Relaxed surfaces of HgAs2O6 (P-31m)

Miller indices refer to the conventional cell with roughly a = 4.8 Å, c = 5.0 Å. A slab's termination, or an adsorbate's site, needn't be the most stable one. Unless it was free, the lattice is the bulk crystal's, which may come from another functional.

A (11-20) slab (10 As, 5 Hg and 30 O atoms), relaxed in r2SCAN+rVV10:
45
Lattice="4.9956 0 0 0 8.4208 0 0 0 25.7068" pbc="T T F"
O 2.203 1.982 6.643
O 2.203 6.439 6.643
Hg 2.341 0 6.866
O 1.36 4.21 7.505
As 2.384 2.864 8.096
As 2.384 5.557 8.096
O 3.57 4.21 8.356
O 3.472 1.655 8.901
O 3.472 6.766 8.901
O 1.386 2.604 9.533
O 1.386 5.816 9.533
O 1.508 0 9.796
As 2.506 1.372 10.418
As 2.506 7.049 10.418
Hg 4.942 4.21 10.464
O 3.552 0 11.019
O 3.507 2.625 11.33
O 3.507 5.796 11.33
O 1.484 1.589 11.935
O 1.484 6.831 11.935
O 1.47 4.21 12.276
Hg 0 0 12.853
As 2.498 2.804 12.853
As 2.498 5.617 12.853
O 3.526 4.21 13.431
O 3.512 1.589 13.772
O 3.512 6.831 13.772
O 1.489 2.625 14.376
O 1.489 5.796 14.376
O 1.444 0 14.687
Hg 0.054 4.21 15.243
As 2.489 1.372 15.289
As 2.489 7.049 15.289
O 3.488 0 15.911
O 3.61 2.604 16.174
O 3.61 5.816 16.174
O 1.524 1.655 16.806
O 1.524 6.766 16.806
O 1.425 4.21 17.351
As 2.612 2.864 17.611
As 2.612 5.557 17.611
O 3.636 4.21 18.202
Hg 2.654 0 18.841
O 2.793 1.982 19.064
O 2.793 6.439 19.064

A (10-10) slab (12 As, 6 Hg and 36 O atoms), relaxed in r2SCAN+rVV10:
54
Lattice="6.9709 0 0 0.1892 6.9683 0 0 0 26.7713" pbc="T T F"
O 4.071 0.116 6.949
Hg 5.273 1.738 6.876
O 6.477 3.36 6.938
As 3.566 0.008 8.605
As 6.982 3.473 8.593
O 0.402 1.699 8.666
O 3.178 1.781 8.672
O 3.988 5.201 8.719
O 6.744 5.249 8.708
O 1.51 3.575 9.574
O 2.256 6.88 9.59
O 4.938 0.094 9.727
O 5.613 3.384 9.715
As 1.786 1.743 9.809
As 5.372 5.223 9.878
O 0.641 1.471 11.247
O 2.914 2.037 11.245
Hg 1.897 5.212 11.247
O 4.235 4.953 11.301
O 6.527 5.474 11.301
Hg 5.262 1.756 11.381
As 1.776 1.746 12.647
As 5.384 5.223 12.7
O 2.298 6.917 12.842
O 4.874 0.047 12.885
O 5.681 3.43 12.924
O 1.466 3.542 12.878
O 3.174 1.796 13.847
O 0.419 1.684 13.893
O 3.982 5.179 13.886
O 6.746 5.277 13.93
As 3.471 0.003 14.071
As 0.109 3.481 14.124
Hg 3.594 3.471 15.39
Hg 6.959 0.014 15.525
O 4.62 0.273 15.47
O 5.941 3.189 15.527
O 1.244 3.755 15.524
O 2.518 6.721 15.47
As 3.484 0.003 16.893
As 0.099 3.483 16.962
O 3.918 5.133 17.044
O 3.243 1.843 17.056
O 0.375 1.651 17.197
O 6.788 5.315 17.181
O 4.868 0.025 18.053
O 5.678 3.446 18.099
O 1.483 3.527 18.105
O 2.3 6.946 18.063
As 1.874 1.753 18.179
As 5.289 5.219 18.166
O 2.379 1.866 19.833
O 4.784 5.11 19.822
Hg 3.583 3.488 19.895

A (10-11) slab (8 As, 4 Hg and 24 O atoms), relaxed in r2SCAN+rVV10:
36
Lattice="4.8618 0 0 2.4309 6.5333 0 0 0 25.8964" pbc="T T F"
O 3.926 0.218 7.112
O 2.865 2.662 7.104
O 3.982 6.089 7.737
As 2.528 1.157 7.806
Hg 4.654 3.761 8.022
O 0.906 1.704 8.462
As 4.881 0.083 8.609
O 1.84 4.908 8.99
O 3.391 1.001 9.333
O 3.936 3.857 10.262
O 3.076 6.429 10.322
As 2.427 4.775 10.733
O 1.51 3.221 11.048
Hg 2.385 1.051 11.45
O 5.79 5.448 11.554
As 4.867 3.888 11.847
O 4.281 2.214 12.306
O 3.356 4.81 12.335
O 1.506 1.223 13.562
O 5.443 3.819 13.591
As 4.857 2.145 14.049
O 3.933 0.584 14.342
Hg 2.477 4.981 14.446
O 3.352 2.811 14.848
As 2.435 1.257 15.163
O 0.925 2.176 15.635
O 4.217 6.136 15.574
O 6.333 5.031 16.564
O 3.022 1.125 16.907
As 4.842 5.95 17.287
O 3.956 4.328 17.435
Hg 5.07 2.271 17.875
As 2.334 4.875 18.091
O 3.31 6.477 18.16
O 1.996 3.37 18.793
O 5.798 5.815 18.784
